Relaxed crystal structures

NaBa3TaO6 (R-3c), relaxed in r2SCAN:
{"group": "R-3c", "cell": {"a": 10.296, "c": 11.938}, "sites": [["Na", "6a", 0, 0, 0.25], ["Ba", "18e", 0.3514, 0, 0.25], ["Ta", "6b", 0, 0, 0], ["O", "36f", 0.0201, 0.1683, 0.4021]]}

BaSr2SiO5 (I4/mcm), relaxed in r2SCAN:
{"group": "I4/mcm", "cell": {"a": 6.997, "c": 10.935}, "sites": [["Ba", "4a", 0, 0, 0.25], ["Sr", "8h", 0.1839, 0.6839, 0], ["Si", "4b", 0, 0.5, 0.25], ["O", "4c", 0, 0, 0], ["O", "16l", 0.1296, 0.6296, 0.6568]]}

Ba4Sr15O19 (P-1), relaxed in r2SCAN:
{"group": "P-1", "cell": {"a": 6.427, "b": 6.423, "c": 16.992, "alpha": 97.17, "beta": 93.58, "gamma": 80.34}, "sites": [["Ba", "2i", 0.1581, 0.1842, 0.1316], ["Ba", "2i", 0.474, 0.5545, 0.3941], ["Sr", "2i", 0.7914, 0.9225, 0.6574], ["Sr", "2i", 0.1067, 0.2913, 0.9205], ["Sr", "2i", 0.4228, 0.6598, 0.1832], ["Sr", "2i", 0.7405, 0.0252, 0.4469], ["Sr", "2i", 0.0548, 0.3929, 0.7108], ["Sr", "2i", 0.371, 0.7609, 0.9736], ["Sr", "2i", 0.6868, 0.129, 0.2368], ["Sr", "1g", 0, 0.5, 0.5], ["O", "1a", 0, 0, 0], ["O", "2i", 0.3174, 0.3702, 0.2635], ["O", "2i", 0.6422, 0.7539, 0.5286], ["O", "2i", 0.95, 0.1181, 0.7872], ["O", "2i", 0.2651, 0.486, 0.0497], ["O", "2i", 0.5816, 0.8525, 0.3124], ["O", "2i", 0.9075, 0.2083, 0.5779], ["O", "2i", 0.225, 0.5724, 0.8408], ["O", "2i", 0.5408, 0.9403, 0.1037], ["O", "2i", 0.8544, 0.3101, 0.3674]]}

Ba3Sc2O5I2 (I4/mmm), relaxed in r2SCAN:
{"group": "I4/mmm", "cell": {"a": 4.244, "c": 29.173}, "sites": [["Ba", "2b", 0, 0, 0.5], ["Ba", "4e", 0, 0, 0.3665], ["Sc", "4e", 0, 0, 0.0673], ["O", "2a", 0, 0, 0], ["O", "8g", 0, 0.5, 0.0759], ["I", "4e", 0, 0, 0.1933]]}

Ba3Sc2O5S (P4/mmm), relaxed in r2SCAN:
{"group": "P4/mmm", "cell": {"a": 4.146, "c": 11.431}, "sites": [["Ba", "1c", 0.5, 0.5, 0], ["Ba", "2h", 0.5, 0.5, 0.3479], ["Sc", "2g", 0, 0, 0.1733], ["O", "1a", 0, 0, 0], ["O", "4i", 0, 0.5, 0.1979], ["S", "1b", 0, 0, 0.5]]}

Ba3Sc2O5S (P4/mmm), relaxed in PBEsol:
{"group": "P4/mmm", "cell": {"a": 4.115, "c": 11.268}, "sites": [["Ba", "1c", 0.5, 0.5, 0], ["Ba", "2h", 0.5, 0.5, 0.349], ["Sc", "2g", 0, 0, 0.1752], ["O", "1a", 0, 0, 0], ["O", "4i", 0, 0.5, 0.1996], ["S", "1b", 0, 0, 0.5]]}

Ba3Lu2O5Se (P4/mmm), relaxed in PBEsol:
{"group": "P4/mmm", "cell": {"a": 4.298, "c": 11.339}, "sites": [["Ba", "1c", 0.5, 0.5, 0], ["Ba", "2h", 0.5, 0.5, 0.3463], ["Lu", "2g", 0, 0, 0.1824], ["O", "1a", 0, 0, 0], ["O", "4i", 0, 0.5, 0.2052], ["Se", "1b", 0, 0, 0.5]]}

Ba3Sc2O5Se (P4/mmm), relaxed in r2SCAN:
{"group": "P4/mmm", "cell": {"a": 4.17, "c": 11.538}, "sites": [["Ba", "1c", 0.5, 0.5, 0], ["Ba", "2h", 0.5, 0.5, 0.3431], ["Sc", "2g", 0, 0, 0.1713], ["O", "1a", 0, 0, 0], ["O", "4i", 0, 0.5, 0.195], ["Se", "1b", 0, 0, 0.5]]}
